Relaxed structures from a DFT study of the intrinsic stacking fault on (111) in a random fcc Ir0.5Rh0.5 alloy

They can include metastable forms and reference structures, such as a clean host or a free molecule. Learned potentials proposed many of the starting structures, and made any amorphous part.

The alloy (36 Ir and 36 Rh atoms), relaxed in r2SCAN:
72
Lattice="8.1096 -4.6821 0 0 9.3642 0 1.3516 0.7804 13.2332" pbc="T T T"
Rh 5.403 -1.556 1.119
Ir 8.127 -1.556 1.104
Rh 1.352 0.781 1.115
Ir 4.062 0.776 1.115
Ir 6.76 0.787 1.093
Ir 2.701 3.108 1.124
Ir 5.408 3.124 1.104
Rh 8.105 3.123 1.124
Ir 1.342 5.454 1.125
Rh 4.053 5.458 1.116
Rh 6.753 5.466 1.122
Rh 2.696 7.799 1.125
Rh 8.1 -3.121 3.31
Ir 4.048 -0.787 3.318
Rh 6.757 -0.787 3.313
Rh 2.699 1.554 3.312
Rh 5.407 1.561 3.309
Rh 8.114 1.567 3.31
Ir 1.352 3.899 3.307
Ir 4.052 3.901 3.314
Rh 6.759 3.905 3.315
Ir 2.702 6.24 3.316
Ir 5.4 6.24 3.317
Ir 1.351 8.59 3.324
Rh 6.758 -2.341 5.525
Ir 2.711 0.008 5.519
Ir 5.402 0.009 5.522
Rh 8.113 -0.004 5.523
Rh 1.35 2.344 5.53
Ir 4.06 2.34 5.518
Ir 6.752 2.34 5.529
Ir 2.707 4.681 5.52
Rh 5.404 4.677 5.523
Rh 8.115 4.669 5.524
Rh 1.352 7.031 5.532
Ir 4.066 7.03 5.531
Ir 5.417 -1.56 7.723
Ir 8.114 -1.555 7.726
Rh 1.346 0.78 7.721
Rh 4.059 0.773 7.717
Rh 6.77 0.776 7.703
Rh 2.706 3.126 7.713
Rh 5.413 3.124 7.728
Ir 8.1 3.121 7.728
Ir 1.348 5.455 7.719
Ir 4.048 5.469 7.736
Rh 6.759 5.472 7.727
Ir 2.693 7.808 7.739
Rh 8.11 -3.122 9.918
Ir 4.051 -0.779 9.924
Rh 6.75 -0.782 9.917
Rh 2.71 1.556 9.933
Rh 5.404 1.563 9.921
Rh 8.104 1.57 9.932
Rh 1.357 3.897 9.919
Ir 4.057 3.89 9.919
Ir 6.758 3.909 9.922
Ir 2.701 6.236 9.918
Ir 5.405 6.237 9.947
Ir 1.354 8.597 9.924
Ir 5.42 -1.557 12.135
Rh 1.356 0.786 12.149
Ir 2.698 3.112 12.138
Rh 5.409 3.121 12.144
Ir 8.107 3.129 12.133
Rh 2.701 7.808 12.145
Rh 8.113 -1.562 12.155
Rh 4.059 0.776 12.151
Ir 6.758 0.77 12.156
Ir 1.342 5.457 12.154
Rh 4.053 5.462 12.152
Ir 6.764 5.476 12.155

The alloy (36 Ir and 36 Rh atoms), relaxed in r2SCAN:
72
Lattice="8.1095 -4.682 0 0 9.3641 0 -1.3516 0.7803 13.2341" pbc="T T T"
Rh 5.413 -3.123 1.138
Ir 4.06 -0.775 1.144
Rh 6.762 -0.773 1.143
Rh -0.006 1.559 1.124
Ir 2.706 1.558 1.129
Ir 5.409 1.571 1.135
Ir 1.359 3.892 1.143
Rh 4.057 3.898 1.142
Ir 6.747 3.899 1.136
Rh -0.008 6.248 1.141
Rh 2.706 6.237 1.131
Ir 1.339 8.582 1.132
Ir 2.704 -0.007 3.329
Ir 5.404 0.001 3.336
Rh 4.053 2.345 3.334
Rh 6.762 2.336 3.333
Rh 1.355 2.35 3.343
Ir 0.005 4.673 3.334
Ir 2.703 4.691 3.342
Rh 5.407 4.694 3.331
Ir 1.36 7.018 3.345
Ir 4.054 7.019 3.329
Rh 0.002 9.349 3.337
Rh 6.75 -2.338 3.352
Rh 2.7 -1.551 5.54
Rh 5.402 -1.559 5.535
Ir 1.354 0.784 5.53
Ir 4.057 0.79 5.529
Ir 6.755 0.775 5.532
Ir 0.002 3.12 5.548
Ir 2.712 3.127 5.538
Rh 5.417 3.119 5.543
Rh 1.347 5.45 5.53
Rh 4.058 5.455 5.525
Rh 6.767 5.455 5.544
Ir -0.003 7.802 5.539
Ir 4.055 -0.775 7.743
Ir 6.768 -0.779 7.742
Rh 2.699 1.548 7.741
Ir -0.014 1.561 7.746
Rh 5.406 1.562 7.744
Rh 4.053 3.899 7.742
Ir 6.749 3.905 7.742
Rh -0.003 6.253 7.746
Ir 1.34 8.588 7.747
Rh 5.41 -3.117 7.758
Ir 1.359 3.899 7.751
Rh 2.709 6.245 7.757
Ir 4.056 -2.335 9.943
Ir 2.706 -0.002 9.942
Rh 5.4 -0.005 9.936
Rh 1.354 2.341 9.944
Rh 4.052 2.343 9.943
Rh 6.755 2.344 9.943
Ir 0.011 4.677 9.943
Ir 2.704 4.691 9.945
Rh 5.396 4.681 9.942
Rh -0.005 9.357 9.943
Ir 6.751 -2.333 9.965
Ir 1.354 7.021 9.959
Rh 2.706 -1.557 12.132
Ir 5.405 -1.559 12.134
Ir -0.004 3.122 12.149
Rh 2.706 3.122 12.144
Ir 1.348 5.461 12.141
Ir -0.005 7.803 12.139
Ir 1.347 0.777 12.159
Rh 4.059 0.783 12.152
Rh 6.763 0.776 12.15
Rh 5.412 3.118 12.15
Rh 4.057 5.465 12.151
Ir 6.756 5.455 12.159

The alloy (36 Ir and 36 Rh atoms), relaxed in r2SCAN:
72
Lattice="8.1095 -4.682 0 0 9.3641 0 0 -1.5607 13.2338" pbc="T T T"
Rh 6.755 -3.909 1.114
Ir 2.71 -1.554 1.116
Ir 5.409 -1.552 1.117
Rh 8.104 -1.556 1.117
Rh 1.355 0.78 1.113
Ir 4.07 0.782 1.107
Ir 6.758 0.791 1.112
Ir 2.704 3.12 1.12
Rh 5.412 3.108 1.127
Rh 1.348 5.471 1.104
Rh 4.05 5.461 1.119
Ir 0.001 7.794 1.115
Rh 8.095 -4.682 3.338
Ir 4.059 -2.355 3.328
Ir 6.752 -2.351 3.345
Rh 5.413 0.007 3.324
Ir 1.343 2.345 3.34
Ir 4.052 2.349 3.333
Rh 6.759 2.348 3.331
Rh 0.001 4.685 3.344
Ir 2.711 4.672 3.336
Ir 5.401 4.674 3.348
Rh 1.359 7.022 3.343
Rh 2.705 0.005 3.351
Rh 6.752 -3.899 5.536
Ir 2.706 -1.553 5.537
Ir 8.1 -1.566 5.525
Ir 5.404 -1.55 5.529
Ir 1.353 0.779 5.548
Ir 4.06 0.787 5.543
Rh 2.693 3.112 5.532
Rh 5.406 3.113 5.523
Ir 1.345 5.464 5.54
Rh 4.047 5.476 5.541
Rh 6.765 0.782 5.557
Rh 0.01 7.797 5.553
Ir 5.408 -3.116 7.745
Ir 1.345 -0.778 7.739
Rh 4.053 -0.793 7.735
Rh 6.756 -0.782 7.731
Ir 0.01 1.565 7.733
Ir 2.713 1.562 7.738
Rh 5.406 1.561 7.736
Ir 8.102 1.563 7.737
Rh 1.347 3.913 7.743
Rh 4.063 3.907 7.746
Rh 6.761 3.908 7.746
Ir 2.692 6.247 7.736
Ir 4.06 -2.346 9.947
Rh 6.754 -2.348 9.942
Rh 2.704 0 9.949
Ir 1.36 2.336 9.945
Ir 4.056 2.348 9.944
Rh 6.751 2.34 9.95
Rh 0.001 4.684 9.948
Ir 5.408 4.684 9.95
Rh 1.349 7.014 9.948
Ir 8.104 -4.679 9.954
Rh 5.406 0.003 9.954
Ir 2.707 4.678 9.955
Ir 6.754 -3.919 12.149
Rh 8.107 -1.565 12.147
Ir 1.34 0.779 12.14
Rh 4.046 0.788 12.148
Ir 2.694 3.104 12.143
Rh 5.404 3.117 12.137
Rh 4.056 5.462 12.141
Ir 2.709 -1.556 12.153
Rh 5.409 -1.557 12.161
Rh 6.778 0.782 12.15
Ir 1.365 5.467 12.158
Ir 0.002 7.8 12.158

The alloy (36 Ir and 36 Rh atoms), relaxed in r2SCAN:
72
Lattice="8.1095 -4.682 0 0 9.3641 0 1.3516 0.7803 13.2337" pbc="T T T"
Ir 5.418 -1.553 1.135
Rh 8.117 -1.548 1.121
Rh 1.352 0.782 1.104
Ir 4.053 0.773 1.108
Ir 6.75 0.79 1.117
Ir 2.708 3.123 1.121
Rh 5.404 3.104 1.121
Ir 8.103 3.119 1.112
Rh 1.357 5.476 1.11
Rh 4.055 5.458 1.129
Rh 6.761 5.459 1.104
Ir 2.701 7.813 1.118
Rh 8.098 -3.115 3.317
Ir 4.047 -0.784 3.322
Ir 6.767 -0.787 3.311
Rh 2.7 1.565 3.308
Rh 5.409 1.558 3.329
Rh 8.109 1.553 3.311
Ir 1.361 3.895 3.32
Ir 4.064 3.914 3.324
Rh 6.751 3.912 3.314
Ir 2.707 6.242 3.33
Ir 5.415 6.244 3.314
Rh 1.341 8.58 3.303
Rh 5.411 -1.553 5.549
Rh 8.112 -1.559 5.535
Rh 1.344 0.775 5.545
Ir 4.057 0.778 5.538
Ir 6.759 0.794 5.547
Ir 2.704 3.118 5.547
Ir 5.414 3.115 5.543
Rh 8.104 3.116 5.549
Ir 1.347 5.47 5.532
Rh 4.06 5.457 5.538
Rh 6.759 5.453 5.533
Ir 2.696 7.801 5.538
Ir 4.041 -0.782 7.738
Ir 6.759 -0.779 7.748
Rh 5.401 1.543 7.738
Ir 2.692 1.56 7.731
Rh 8.108 1.555 7.733
Ir 1.366 3.905 7.736
Ir 4.064 3.901 7.739
Rh 6.753 3.901 7.742
Ir 1.342 8.582 7.734
Rh 8.11 -3.116 7.752
Rh 5.416 6.247 7.758
Rh 2.7 6.251 7.75
Ir 6.757 -2.338 9.944
Rh 2.699 -0.007 9.939
Ir 5.407 -0.004 9.94
Rh 8.103 -0.008 9.937
Ir 1.345 2.344 9.943
Rh 4.058 2.344 9.938
Rh 6.758 2.345 9.943
Ir 2.71 4.675 9.938
Ir 5.406 4.693 9.939
Rh 8.102 4.683 9.942
Rh 1.346 7.024 9.939
Ir 4.056 7.02 9.947
Rh 5.408 -1.558 12.148
Ir 8.108 -1.573 12.149
Ir 2.693 3.123 12.143
Ir 4.047 5.447 12.149
Rh 6.759 5.459 12.15
Ir 1.356 0.778 12.154
Ir 4.059 0.784 12.151
Rh 6.76 0.785 12.162
Rh 5.403 3.13 12.152
Rh 8.128 3.124 12.154
Rh 1.349 5.463 12.153
Ir 2.712 7.809 12.156

The alloy (36 Ir and 36 Rh atoms), relaxed in r2SCAN:
72
Lattice="8.1095 -4.682 0 0 9.3641 0 -1.3516 0.7803 13.234" pbc="T T T"
Ir 2.701 -1.553 1.119
Ir 5.416 -1.557 1.122
Rh 1.35 0.781 1.115
Ir 4.052 0.772 1.118
Ir 6.748 0.792 1.129
Rh 0.002 3.133 1.119
Ir 2.704 3.122 1.12
Rh 5.4 3.107 1.125
Rh 1.352 5.475 1.117
Rh 4.054 5.455 1.124
Rh 6.759 5.459 1.113
Ir -0.01 7.803 1.111
Ir 4.057 -0.79 3.318
Ir 6.754 -0.778 3.321
Rh -0.009 1.566 3.32
Rh 2.699 1.566 3.325
Rh 5.399 1.562 3.322
Ir 1.352 3.896 3.321
Ir 4.057 3.911 3.324
Rh 6.754 3.912 3.303
Rh 0.005 6.241 3.321
Ir 2.711 6.238 3.32
Ir 5.407 6.239 3.313
Rh 1.35 8.568 3.316
Rh 4.054 -2.341 5.508
Rh 6.759 -2.344 5.513
Rh 0.008 -0.005 5.532
Ir 2.707 0.003 5.529
Ir 5.408 0.013 5.524
Ir 1.358 2.338 5.525
Ir 4.056 2.34 5.503
Rh 6.762 2.346 5.526
Ir -0.003 4.691 5.526
Rh 2.695 4.673 5.516
Rh 5.41 4.671 5.519
Ir 1.347 7.025 5.509
Ir 4.063 -0.776 7.744
Ir 6.753 -0.773 7.738
Ir -0.007 1.554 7.743
Rh 2.696 1.558 7.74
Rh 5.403 1.574 7.732
Ir 1.348 3.897 7.746
Rh 4.062 3.896 7.745
Ir 6.753 3.907 7.746
Rh 2.707 6.238 7.748
Rh -0.001 6.254 7.748
Ir 1.344 8.586 7.736
Rh 5.415 -3.126 7.755
Ir 4.053 -2.338 9.943
Ir 6.754 -2.335 9.942
Ir 2.709 -0.003 9.939
Rh 5.402 -0.007 9.942
Rh 6.757 2.341 9.945
Ir 0.008 4.677 9.939
Ir 2.7 4.689 9.936
Rh 5.403 4.682 9.941
Rh 0.004 9.359 9.936
Rh 1.359 2.345 9.952
Rh 4.054 2.346 9.956
Ir 1.357 7.018 9.955
Ir 6.763 -3.904 12.147
Rh 2.702 -1.558 12.139
Ir 5.408 -1.578 12.146
Ir 1.356 0.783 12.149
Rh 4.056 0.782 12.15
Rh 6.757 0.78 12.145
Ir -0.01 3.121 12.135
Rh 2.701 3.127 12.145
Rh 5.423 3.122 12.15
Ir 1.343 5.449 12.144
Rh 4.057 5.455 12.134
Ir 0.006 7.809 12.142

The alloy (36 Ir and 36 Rh atoms), relaxed in r2SCAN:
72
Lattice="8.1095 -4.682 0 0 9.3641 0 0 -1.5607 13.2342" pbc="T T T"
Rh 6.759 -3.907 1.103
Ir 2.702 -1.553 1.114
Ir 5.419 -1.559 1.115
Rh 1.353 0.78 1.106
Ir 4.054 0.771 1.11
Ir 6.749 0.789 1.119
Rh 0.003 3.134 1.113
Ir 2.705 3.124 1.111
Rh 5.402 3.111 1.118
Ir 8.103 3.123 1.106
Rh 1.354 5.479 1.109
Rh 4.055 5.456 1.113
Ir 5.407 -3.125 3.315
Rh 8.1 -3.116 3.328
Rh 1.351 -0.798 3.323
Ir 4.057 -0.786 3.321
Ir 6.754 -0.778 3.321
Rh 2.703 1.566 3.325
Rh 5.403 1.562 3.324
Ir 1.356 3.895 3.322
Ir 4.056 3.91 3.326
Rh 6.753 3.908 3.312
Rh 0.003 6.238 3.324
Ir 2.71 6.236 3.32
Rh 4.049 -2.332 5.517
Rh 6.751 -2.339 5.527
Rh 0.005 -0.01 5.517
Ir 2.703 0.004 5.528
Ir 5.408 0.012 5.519
Ir 8.107 -0.012 5.515
Ir 1.354 2.337 5.533
Ir 4.059 2.349 5.52
Rh 6.767 2.34 5.533
Rh 2.701 4.668 5.511
Rh 5.408 4.678 5.501
Ir 1.353 7.018 5.53
Rh 6.757 -3.906 7.723
Ir 2.705 -1.561 7.717
Ir 5.41 -1.558 7.728
Ir 8.103 -1.562 7.715
Ir 1.338 0.776 7.725
Rh 4.058 0.781 7.717
Rh 6.766 0.779 7.724
Ir 2.704 3.123 7.731
Rh 5.412 3.121 7.717
Ir 8.107 3.123 7.723
Rh 1.352 5.469 7.709
Rh 4.06 5.469 7.733
Ir 8.098 -4.686 9.945
Ir 4.054 -2.34 9.929
Rh 6.748 -2.339 9.942
Rh 5.409 0.007 9.95
Ir 1.355 2.336 9.932
Rh 6.754 2.344 9.939
Ir 4.064 2.35 9.948
Ir 2.713 4.677 9.947
Rh 2.708 0.002 9.954
Rh 8.105 -0.01 9.956
Ir 5.403 4.685 9.955
Rh 1.351 7.016 9.952
Ir 6.759 -3.916 12.144
Ir 1.34 0.782 12.142
Rh 4.051 0.788 12.149
Ir 2.691 3.108 12.14
Rh 5.406 3.117 12.134
Ir 1.355 5.469 12.145
Rh 4.052 5.472 12.138
Ir 0.007 7.803 12.15
Ir 2.706 -1.555 12.153
Rh 5.404 -1.555 12.156
Rh 6.773 0.781 12.157
Rh -0.001 3.121 12.153

The alloy (36 Ir and 36 Rh atoms), relaxed in r2SCAN:
72
Lattice="8.1095 -4.682 0 0 9.3641 0 1.3516 0.7803 13.2337" pbc="T T T"
Ir 5.421 -1.563 1.11
Rh 8.113 -1.55 1.121
Rh 1.354 0.777 1.103
Ir 4.052 0.766 1.11
Ir 6.748 0.787 1.121
Ir 2.704 3.124 1.112
Rh 5.399 3.108 1.125
Ir 8.101 3.12 1.097
Rh 1.354 5.475 1.116
Rh 4.054 5.452 1.126
Rh 6.759 5.457 1.117
Ir 2.702 7.808 1.119
Rh 8.1 -3.119 3.317
Ir 4.057 -0.788 3.312
Ir 6.751 -0.779 3.319
Rh 2.703 1.569 3.317
Rh 5.402 1.563 3.314
Rh 8.109 1.558 3.306
Ir 1.353 3.895 3.315
Ir 4.053 3.909 3.316
Rh 6.754 3.907 3.309
Ir 2.709 6.239 3.318
Ir 5.405 6.237 3.309
Rh 1.351 8.568 3.315
Rh 6.754 -2.338 5.526
Ir 2.704 0.004 5.524
Ir 5.411 0.012 5.518
Ir 8.106 -0.008 5.515
Ir 1.353 2.34 5.534
Rh 6.768 2.341 5.533
Ir 4.063 2.351 5.524
Rh 2.701 4.671 5.521
Rh 5.41 4.68 5.516
Rh 8.116 4.675 5.524
Ir 1.349 7.021 5.526
Rh 4.05 7.035 5.526
Ir 5.407 -1.556 7.733
Ir 8.125 -1.56 7.724
Ir 1.341 0.781 7.718
Rh 4.054 0.768 7.711
Rh 6.76 0.78 7.716
Ir 2.712 3.12 7.729
Rh 5.403 3.117 7.722
Ir 8.105 3.124 7.718
Rh 1.351 5.473 7.722
Rh 4.062 5.466 7.733
Rh 6.766 5.468 7.73
Ir 2.696 7.81 7.727
Ir 8.098 -3.124 9.938
Ir 4.065 -0.782 9.923
Rh 6.763 -0.784 9.916
Rh 2.707 1.563 9.924
Rh 5.405 1.56 9.93
Rh 8.104 1.565 9.911
Ir 1.347 3.91 9.924
Ir 4.059 3.909 9.92
Rh 6.748 3.9 9.913
Ir 2.703 6.245 9.943
Ir 5.408 6.227 9.929
Rh 1.348 8.58 9.911
Ir 4.051 0.779 12.142
Ir 2.704 3.117 12.143
Rh 5.403 3.122 12.147
Rh 1.35 5.463 12.143
Rh 6.763 5.465 12.14
Ir 2.704 7.806 12.142
Rh 5.406 -1.562 12.154
Ir 8.12 -1.565 12.15
Ir 1.345 0.784 12.151
Rh 6.76 0.784 12.159
Rh 8.11 3.125 12.157
Ir 4.056 5.457 12.152
